Relaxed crystal structures

MoFe3Au3ZnSn (P4/nmm), relaxed in r2SCAN:
{"group": "P4/nmm", "origin": 2, "cell": {"a": 4.137, "c": 16.827}, "sites": [["Mo", "2c", 0.25, 0.25, 0.1681], ["Fe", "2c", 0.25, 0.25, 0.9979], ["Fe", "4f", 0.75, 0.25, 0.083], ["Au", "2c", 0.25, 0.25, 0.5896], ["Au", "4f", 0.75, 0.25, 0.2852], ["Zn", "2c", 0.25, 0.25, 0.8246], ["Sn", "2c", 0.25, 0.25, 0.4248]]}

MoFe3Au3ZnSn (P4mm), relaxed in r2SCAN:
{"group": "P4mm", "cell": {"a": 4.283, "c": 63.248}, "sites": [["Mo", "2c", 0.5, 0, 0], ["Mo", "1a", 0, 0, 0.0243], ["Mo", "1b", 0.5, 0.5, 0.0243], ["Mo", "2c", 0.5, 0, 0.05], ["Mo", "1a", 0, 0, 0.0748], ["Mo", "1b", 0.5, 0.5, 0.0748], ["Fe", "2c", 0.5, 0, 0.0988], ["Fe", "1a", 0, 0, 0.1203], ["Fe", "1b", 0.5, 0.5, 0.1203], ["Fe", "2c", 0.5, 0, 0.1416], ["Fe", "1a", 0, 0, 0.1629], ["Fe", "1b", 0.5, 0.5, 0.1629], ["Fe", "2c", 0.5, 0, 0.1839], ["Fe", "1a", 0, 0, 0.2051], ["Fe", "1b", 0.5, 0.5, 0.2051], ["Fe", "2c", 0.5, 0, 0.2261], ["Fe", "1a", 0, 0, 0.2473], ["Fe", "1b", 0.5, 0.5, 0.2473], ["Fe", "2c", 0.5, 0, 0.2685], ["Fe", "1a", 0, 0, 0.2898], ["Fe", "1b", 0.5, 0.5, 0.2898], ["Fe", "2c", 0.5, 0, 0.3114], ["Fe", "1a", 0, 0, 0.3319], ["Fe", "1b", 0.5, 0.5, 0.3317], ["Au", "2c", 0.5, 0, 0.3576], ["Au", "1a", 0, 0, 0.3887], ["Sn", "1b", 0.5, 0.5, 0.391], ["Sn", "1a", 0, 0, 0.4317], ["Au", "1b", 0.5, 0.5, 0.4336], ["Au", "2c", 0.5, 0, 0.4645], ["Au", "1a", 0, 0, 0.4956], ["Sn", "1b", 0.5, 0.5, 0.4974], ["Sn", "1a", 0, 0, 0.5385], ["Au", "1b", 0.5, 0.5, 0.5402], ["Au", "2c", 0.5, 0, 0.5713], ["Au", "1a", 0, 0, 0.6023], ["Sn", "1b", 0.5, 0.5, 0.6041], ["Sn", "1a", 0, 0, 0.6452], ["Au", "1b", 0.5, 0.5, 0.6469], ["Au", "2c", 0.5, 0, 0.678], ["Au", "1a", 0, 0, 0.7088], ["Sn", "1b", 0.5, 0.5, 0.7114], ["Sn", "1a", 0, 0, 0.7516], ["Au", "1b", 0.5, 0.5, 0.7545], ["Au", "2c", 0.5, 0, 0.7862], ["Zn", "1a", 0, 0, 0.8124], ["Zn", "1b", 0.5, 0.5, 0.8121], ["Au", "2c", 0.5, 0, 0.8394], ["Zn", "1a", 0, 0, 0.8662], ["Zn", "1b", 0.5, 0.5, 0.8663], ["Au", "2c", 0.5, 0, 0.893], ["Zn", "1a", 0, 0, 0.9202], ["Zn", "1b", 0.5, 0.5, 0.9202], ["Au", "2c", 0.5, 0, 0.9471], ["Zn", "1a", 0, 0, 0.9734], ["Zn", "1b", 0.5, 0.5, 0.9734]]}

MoFe3Au3ZnSn (P4mm), relaxed in r2SCAN:
{"group": "P4mm", "cell": {"a": 4.179, "c": 65.574}, "sites": [["Fe", "2c", 0.5, 0, 0], ["Mo", "1a", 0, 0, 0.021], ["Fe", "1b", 0.5, 0.5, 0.0209], ["Fe", "2c", 0.5, 0, 0.0434], ["Fe", "1a", 0, 0, 0.0653], ["Mo", "1b", 0.5, 0.5, 0.0654], ["Fe", "2c", 0.5, 0, 0.0876], ["Mo", "1a", 0, 0, 0.1098], ["Fe", "1b", 0.5, 0.5, 0.1098], ["Fe", "2c", 0.5, 0, 0.1319], ["Fe", "1a", 0, 0, 0.1542], ["Mo", "1b", 0.5, 0.5, 0.1541], ["Fe", "2c", 0.5, 0, 0.1763], ["Mo", "1a", 0, 0, 0.1986], ["Fe", "1b", 0.5, 0.5, 0.1986], ["Fe", "2c", 0.5, 0, 0.2207], ["Fe", "1a", 0, 0, 0.243], ["Mo", "1b", 0.5, 0.5, 0.2429], ["Fe", "2c", 0.5, 0, 0.2651], ["Mo", "1a", 0, 0, 0.2872], ["Fe", "1b", 0.5, 0.5, 0.2873], ["Fe", "2c", 0.5, 0, 0.3096], ["Fe", "1a", 0, 0, 0.3317], ["Mo", "1b", 0.5, 0.5, 0.3304], ["Au", "2c", 0.5, 0, 0.3596], ["Au", "1a", 0, 0, 0.3908], ["Sn", "1b", 0.5, 0.5, 0.3943], ["Sn", "1a", 0, 0, 0.433], ["Au", "1b", 0.5, 0.5, 0.4359], ["Au", "2c", 0.5, 0, 0.467], ["Au", "1a", 0, 0, 0.4981], ["Sn", "1b", 0.5, 0.5, 0.5008], ["Sn", "1a", 0, 0, 0.54], ["Au", "1b", 0.5, 0.5, 0.5426], ["Au", "2c", 0.5, 0, 0.5737], ["Au", "1a", 0, 0, 0.6047], ["Sn", "1b", 0.5, 0.5, 0.6075], ["Sn", "1a", 0, 0, 0.6466], ["Au", "1b", 0.5, 0.5, 0.6493], ["Au", "2c", 0.5, 0, 0.6804], ["Au", "1a", 0, 0, 0.7114], ["Sn", "1b", 0.5, 0.5, 0.7148], ["Sn", "1a", 0, 0, 0.753], ["Au", "1b", 0.5, 0.5, 0.7572], ["Au", "2c", 0.5, 0, 0.789], ["Zn", "1a", 0, 0, 0.8153], ["Zn", "1b", 0.5, 0.5, 0.815], ["Au", "2c", 0.5, 0, 0.8426], ["Zn", "1a", 0, 0, 0.8696], ["Zn", "1b", 0.5, 0.5, 0.8695], ["Au", "2c", 0.5, 0, 0.8965], ["Zn", "1a", 0, 0, 0.9237], ["Zn", "1b", 0.5, 0.5, 0.9238], ["Au", "2c", 0.5, 0, 0.9507], ["Zn", "1a", 0, 0, 0.9775], ["Zn", "1b", 0.5, 0.5, 0.978]]}

MoFe3Au3ZnSn (P4mm), relaxed in r2SCAN:
{"group": "P4mm", "cell": {"a": 4.259, "c": 64.031}, "sites": [["Mo", "2c", 0.5, 0, 0], ["Mo", "1a", 0, 0, 0.0242], ["Mo", "1b", 0.5, 0.5, 0.0243], ["Mo", "2c", 0.5, 0, 0.0497], ["Mo", "1a", 0, 0, 0.0744], ["Mo", "1b", 0.5, 0.5, 0.0744], ["Fe", "2c", 0.5, 0, 0.0981], ["Fe", "1a", 0, 0, 0.1194], ["Fe", "1b", 0.5, 0.5, 0.1194], ["Fe", "2c", 0.5, 0, 0.1406], ["Fe", "1a", 0, 0, 0.1617], ["Fe", "1b", 0.5, 0.5, 0.1617], ["Fe", "2c", 0.5, 0, 0.1826], ["Fe", "1a", 0, 0, 0.2036], ["Fe", "1b", 0.5, 0.5, 0.2036], ["Fe", "2c", 0.5, 0, 0.2245], ["Fe", "1a", 0, 0, 0.2456], ["Fe", "1b", 0.5, 0.5, 0.2456], ["Fe", "2c", 0.5, 0, 0.2666], ["Fe", "1a", 0, 0, 0.2878], ["Fe", "1b", 0.5, 0.5, 0.2878], ["Fe", "2c", 0.5, 0, 0.3092], ["Fe", "1a", 0, 0, 0.3294], ["Fe", "1b", 0.5, 0.5, 0.3294], ["Au", "2c", 0.5, 0, 0.3552], ["Au", "1a", 0, 0, 0.3859], ["Sn", "1b", 0.5, 0.5, 0.3894], ["Sn", "1a", 0, 0, 0.4285], ["Au", "1b", 0.5, 0.5, 0.4319], ["Au", "2c", 0.5, 0, 0.4634], ["Zn", "1a", 0, 0, 0.4899], ["Zn", "1b", 0.5, 0.5, 0.4894], ["Au", "2c", 0.5, 0, 0.5158], ["Au", "1a", 0, 0, 0.5473], ["Sn", "1b", 0.5, 0.5, 0.5513], ["Sn", "1a", 0, 0, 0.5898], ["Au", "1b", 0.5, 0.5, 0.5939], ["Au", "2c", 0.5, 0, 0.6254], ["Zn", "1a", 0, 0, 0.6519], ["Zn", "1b", 0.5, 0.5, 0.6513], ["Au", "2c", 0.5, 0, 0.6778], ["Au", "1a", 0, 0, 0.7093], ["Sn", "1b", 0.5, 0.5, 0.7133], ["Sn", "1a", 0, 0, 0.7518], ["Au", "1b", 0.5, 0.5, 0.7559], ["Au", "2c", 0.5, 0, 0.7873], ["Zn", "1a", 0, 0, 0.8138], ["Zn", "1b", 0.5, 0.5, 0.8132], ["Au", "2c", 0.5, 0, 0.8398], ["Au", "1a", 0, 0, 0.8713], ["Sn", "1b", 0.5, 0.5, 0.8746], ["Sn", "1a", 0, 0, 0.9137], ["Au", "1b", 0.5, 0.5, 0.9171], ["Au", "2c", 0.5, 0, 0.9484], ["Zn", "1a", 0, 0, 0.9738], ["Zn", "1b", 0.5, 0.5, 0.9735]]}

MoFe3Au3ZnSn (P4mm), relaxed in r2SCAN:
{"group": "P4mm", "cell": {"a": 4.226, "c": 64.943}, "sites": [["Mo", "2c", 0.5, 0, 0], ["Mo", "1a", 0, 0, 0.0246], ["Mo", "1b", 0.5, 0.5, 0.0249], ["Mo", "2c", 0.5, 0, 0.0497], ["Mo", "1a", 0, 0, 0.0745], ["Mo", "1b", 0.5, 0.5, 0.0745], ["Fe", "2c", 0.5, 0, 0.0979], ["Fe", "1a", 0, 0, 0.1191], ["Fe", "1b", 0.5, 0.5, 0.1191], ["Fe", "2c", 0.5, 0, 0.1402], ["Fe", "1a", 0, 0, 0.1611], ["Fe", "1b", 0.5, 0.5, 0.1611], ["Fe", "2c", 0.5, 0, 0.1819], ["Fe", "1a", 0, 0, 0.2028], ["Fe", "1b", 0.5, 0.5, 0.2028], ["Fe", "2c", 0.5, 0, 0.2236], ["Fe", "1a", 0, 0, 0.2445], ["Fe", "1b", 0.5, 0.5, 0.2445], ["Fe", "2c", 0.5, 0, 0.2653], ["Fe", "1a", 0, 0, 0.2865], ["Fe", "1b", 0.5, 0.5, 0.2865], ["Fe", "2c", 0.5, 0, 0.3076], ["Fe", "1a", 0, 0, 0.3278], ["Fe", "1b", 0.5, 0.5, 0.3277], ["Au", "2c", 0.5, 0, 0.3539], ["Zn", "1a", 0, 0, 0.3809], ["Zn", "1b", 0.5, 0.5, 0.3806], ["Au", "2c", 0.5, 0, 0.4069], ["Au", "1a", 0, 0, 0.4384], ["Sn", "1b", 0.5, 0.5, 0.4428], ["Sn", "1a", 0, 0, 0.4806], ["Au", "1b", 0.5, 0.5, 0.485], ["Au", "2c", 0.5, 0, 0.5166], ["Zn", "1a", 0, 0, 0.5431], ["Zn", "1b", 0.5, 0.5, 0.5426], ["Au", "2c", 0.5, 0, 0.5691], ["Au", "1a", 0, 0, 0.6006], ["Sn", "1b", 0.5, 0.5, 0.605], ["Sn", "1a", 0, 0, 0.6428], ["Au", "1b", 0.5, 0.5, 0.6472], ["Au", "2c", 0.5, 0, 0.6788], ["Zn", "1a", 0, 0, 0.7052], ["Zn", "1b", 0.5, 0.5, 0.7047], ["Au", "2c", 0.5, 0, 0.7312], ["Au", "1a", 0, 0, 0.7628], ["Sn", "1b", 0.5, 0.5, 0.7672], ["Sn", "1a", 0, 0, 0.805], ["Au", "1b", 0.5, 0.5, 0.8093], ["Au", "2c", 0.5, 0, 0.8407], ["Zn", "1a", 0, 0, 0.8671], ["Zn", "1b", 0.5, 0.5, 0.8666], ["Au", "2c", 0.5, 0, 0.8931], ["Au", "1a", 0, 0, 0.9254], ["Sn", "1b", 0.5, 0.5, 0.9277], ["Sn", "1a", 0, 0, 0.9674], ["Au", "1b", 0.5, 0.5, 0.9698]]}

MoFe3Au3ZnSn (P3m1), relaxed in r2SCAN:
{"group": "P3m1", "cell": {"a": 4.409, "c": 8.321}, "sites": [["Mo", "1a", 0, 0, 0], ["Fe", "1b", "1/3", "2/3", 0.1195], ["Sn", "1c", "2/3", "1/3", 0.2059], ["Au", "1a", 0, 0, 0.3531], ["Fe", "1b", "1/3", "2/3", 0.4534], ["Au", "1c", "2/3", "1/3", 0.5691], ["Zn", "1a", 0, 0, 0.6791], ["Au", "1b", "1/3", "2/3", 0.8008], ["Fe", "1c", "2/3", "1/3", 0.8884]]}

MoFe3Au3ZnSn (P4mm), relaxed in r2SCAN:
{"group": "P4mm", "cell": {"a": 4.205, "c": 66.401}, "sites": [["Mo", "2c", 0.5, 0, 0], ["Mo", "1a", 0, 0, 0.0248], ["Mo", "1b", 0.5, 0.5, 0.0248], ["Mo", "2c", 0.5, 0, 0.0491], ["Mo", "1a", 0, 0, 0.0736], ["Mo", "1b", 0.5, 0.5, 0.0736], ["Fe", "2c", 0.5, 0, 0.0966], ["Fe", "1a", 0, 0, 0.1173], ["Fe", "1b", 0.5, 0.5, 0.1173], ["Fe", "2c", 0.5, 0, 0.138], ["Fe", "1a", 0, 0, 0.1586], ["Fe", "1b", 0.5, 0.5, 0.1586], ["Fe", "2c", 0.5, 0, 0.1791], ["Fe", "1a", 0, 0, 0.1996], ["Fe", "1b", 0.5, 0.5, 0.1996], ["Fe", "2c", 0.5, 0, 0.22], ["Fe", "1a", 0, 0, 0.2405], ["Fe", "1b", 0.5, 0.5, 0.2406], ["Fe", "2c", 0.5, 0, 0.2611], ["Fe", "1a", 0, 0, 0.2818], ["Fe", "1b", 0.5, 0.5, 0.2818], ["Fe", "2c", 0.5, 0, 0.3026], ["Fe", "1a", 0, 0, 0.3225], ["Fe", "1b", 0.5, 0.5, 0.3224], ["Au", "2c", 0.5, 0, 0.3482], ["Zn", "1a", 0, 0, 0.3748], ["Zn", "1b", 0.5, 0.5, 0.3745], ["Au", "2c", 0.5, 0, 0.4005], ["Au", "1a", 0, 0, 0.432], ["Sn", "1b", 0.5, 0.5, 0.4355], ["Sn", "1a", 0, 0, 0.4732], ["Au", "1b", 0.5, 0.5, 0.477], ["Au", "1a", 0, 0, 0.5151], ["Sn", "1b", 0.5, 0.5, 0.5188], ["Sn", "1a", 0, 0, 0.5564], ["Au", "1b", 0.5, 0.5, 0.56], ["Au", "2c", 0.5, 0, 0.5916], ["Zn", "1a", 0, 0, 0.6177], ["Zn", "1b", 0.5, 0.5, 0.6172], ["Au", "2c", 0.5, 0, 0.6433], ["Au", "1a", 0, 0, 0.6748], ["Sn", "1b", 0.5, 0.5, 0.6784], ["Sn", "1a", 0, 0, 0.716], ["Au", "1b", 0.5, 0.5, 0.7197], ["Au", "1a", 0, 0, 0.7579], ["Sn", "1b", 0.5, 0.5, 0.7616], ["Sn", "1a", 0, 0, 0.7993], ["Au", "1b", 0.5, 0.5, 0.8028], ["Au", "2c", 0.5, 0, 0.8343], ["Zn", "1a", 0, 0, 0.8603], ["Zn", "1b", 0.5, 0.5, 0.86], ["Au", "2c", 0.5, 0, 0.8858], ["Au", "1a", 0, 0, 0.9176], ["Au", "1b", 0.5, 0.5, 0.9177], ["Zn", "2c", 0.5, 0, 0.9433], ["Au", "1a", 0, 0, 0.9693], ["Au", "1b", 0.5, 0.5, 0.9694]]}

MoFe3Au3ZnSn (Immm), relaxed in r2SCAN:
{"group": "Immm", "cell": {"a": 4.213, "b": 4.206, "c": 65.085}, "sites": [["Mo", "2a", 0, 0, 0], ["Mo", "2c", 0.5, 0.5, 0], ["Mo", "4j", 0.5, 0, 0.024], ["Fe", "4i", 0, 0, 0.0469], ["Fe", "4i", 0, 0, 0.0885], ["Fe", "4i", 0, 0, 0.4531], ["Fe", "4j", 0.5, 0, 0.0679], ["Fe", "4j", 0.5, 0, 0.4323], ["Fe", "4j", 0.5, 0, 0.4751], ["Au", "4i", 0, 0, 0.1456], ["Au", "4i", 0, 0, 0.3082], ["Au", "4j", 0.5, 0, 0.1145], ["Au", "4j", 0.5, 0, 0.2236], ["Au", "4j", 0.5, 0, 0.2764], ["Au", "4j", 0.5, 0, 0.3855], ["Zn", "4i", 0, 0, 0.2503], ["Zn", "4i", 0, 0, 0.4109], ["Sn", "4i", 0, 0, 0.1876], ["Sn", "4i", 0, 0, 0.3503]]}
